Relaxed crystal structures

Mo2O3 (R-3c), relaxed in r2SCAN+U+rVV10:
{"group": "R-3c", "cell": {"a": 5.275, "c": 14.86}, "sites": [["Mo", "12c", 0, 0, 0.1547], ["O", "18e", 0.3108, 0, 0.25]]}

NbMo2O6 (P42nm), relaxed in r2SCAN+U+rVV10:
{"group": "P4_2nm", "cell": {"a": 4.75, "c": 9.379}, "sites": [["Nb", "2a", 0, 0, 0], ["Mo", "2a", 0, 0, 0.3326], ["Mo", "2a", 0, 0, 0.6639], ["O", "4c", 0.1906, 0.1906, 0.1586], ["O", "4c", 0.2018, 0.2018, 0.8382], ["O", "4c", 0.2057, 0.2057, 0.4927]]}

MoO3 (P21/c), relaxed in r2SCAN+U+rVV10:
{"group": "P2_1/c", "cell": {"a": 7.314, "b": 7.356, "c": 10.362, "beta": 132.93}, "sites": [["Mo", "4e", 0.0582, 0.0284, 0.287], ["Mo", "4e", 0.4779, 0.5177, 0.7076], ["O", "4e", 0.0236, 0.2437, 0.7181], ["O", "4e", 0.201, 0.0375, 0.9966], ["O", "4e", 0.2093, 0.0535, 0.5064], ["O", "4e", 0.2925, 0.545, 0.2973], ["O", "4e", 0.3014, 0.545, 0.7998], ["O", "4e", 0.4848, 0.7425, 0.1969]]}

TaMo2O6 (P42nm), relaxed in r2SCAN+U+rVV10:
{"group": "P4_2nm", "cell": {"a": 4.751, "c": 9.384}, "sites": [["Ta", "2a", 0, 0, 0], ["Mo", "2a", 0, 0, 0.333], ["Mo", "2a", 0, 0, 0.6641], ["O", "4c", 0.1901, 0.1901, 0.1589], ["O", "4c", 0.2012, 0.2012, 0.8393], ["O", "4c", 0.2063, 0.2063, 0.4932]]}

VMoO2 (Pc), relaxed in r2SCAN+U+rVV10:
{"group": "Pc", "cell": {"a": 6.54, "b": 3.035, "c": 5.237, "beta": 106.37}, "sites": [["V", "2a", 0, 0.247, 0], ["Mo", "2a", 0.4992, 0.2999, 0.5024], ["O", "2a", 0.1626, 0.2372, 0.3848], ["O", "2a", 0.8363, 0.2736, 0.6132]]}

Y2O3 (Ia-3), relaxed in r2SCAN+U+rVV10:
{"group": "Ia-3", "cell": {"a": 10.584}, "sites": [["Y", "8b", 0.25, 0.25, 0.25], ["Y", "24d", 0.9676, 0, 0.25], ["O", "48e", 0.3909, 0.1517, 0.3798]]}
